Relaxed surfaces of Co (Fm-3m)

Miller indices refer to the conventional cell with roughly a = 3.5 Å. A slab's termination, or an adsorbate's site, needn't be the most stable one. Unless it was free, the lattice is the bulk crystal's, which may come from another functional.

A (111) slab with C added as an adsorbate (CCo35, net moment 58.2 μB), relaxed in RPBE with the first 21 atoms held:
36
Lattice="-1.2569 6.5309 0 -6.2844 2.177 0 0 0 22.2299" pbc="T T F"
Co 0 0 5.807
Co -3.771 2.177 5.807
Co -1.257 2.177 5.807
Co -5.028 4.354 5.807
Co -2.514 4.354 5.807
Co -6.284 6.531 5.807
Co -3.771 6.531 5.807
Co -2.514 1.451 7.792
Co -6.284 3.628 7.792
Co -3.771 3.628 7.792
Co -1.257 3.628 7.792
Co -5.028 5.805 7.792
Co -2.514 5.805 7.792
Co -6.284 7.982 7.792
Co -1.257 0.726 9.865
Co -5.028 2.903 9.865
Co -2.514 2.903 9.865
Co -6.284 5.08 9.865
Co -3.771 5.08 9.865
Co -1.257 5.08 9.865
Co -5.028 7.257 9.865
Co -6.281 2.181 11.93
Co -3.771 2.17 11.923
Co -1.262 2.182 11.923
Co -5.027 4.354 11.93
Co -2.517 4.355 11.93
Co -6.282 6.527 11.93
Co -3.763 6.534 11.923
Co -2.514 1.451 13.902
Co -1.269 3.646 13.91
Co -2.491 5.807 13.909
Co -6.293 7.962 13.909
Co -6.349 3.606 13.973
Co -3.719 3.583 13.973
Co -5.014 5.872 13.974
C -5.027 4.354 14.912

A (111) slab with C added as an adsorbate (CCo35, net moment 58.4 μB), relaxed in RPBE with the first 21 atoms held:
36
Lattice="-1.2569 6.5309 0 -6.2844 2.177 0 0 0 22.2299" pbc="T T F"
Co 0 0 5.807
Co -3.771 2.177 5.807
Co -1.257 2.177 5.807
Co -5.028 4.354 5.807
Co -2.514 4.354 5.807
Co -6.284 6.531 5.807
Co -3.771 6.531 5.807
Co -2.514 1.451 7.792
Co -6.284 3.628 7.792
Co -3.771 3.628 7.792
Co -1.257 3.628 7.792
Co -5.028 5.805 7.792
Co -2.514 5.805 7.792
Co -6.284 7.982 7.792
Co -1.257 0.726 9.865
Co -5.028 2.903 9.865
Co -2.514 2.903 9.865
Co -6.284 5.08 9.865
Co -3.771 5.08 9.865
Co -1.257 5.08 9.865
Co -5.028 7.257 9.865
Co -3.782 2.18 11.9
Co -1.254 2.181 11.946
Co -2.511 4.343 11.9
Co -5.019 4.362 11.9
Co -6.284 6.531 11.908
Co -3.775 6.532 11.946
Co -7.54 8.703 11.946
Co -3.771 3.628 13.897
Co -1.256 3.647 13.903
Co -5.044 5.796 13.903
Co -6.268 7.973 13.903
Co -2.542 1.483 14.005
Co -6.243 3.637 14.005
Co -2.527 5.765 14.005
C -1.257 0.726 15.003
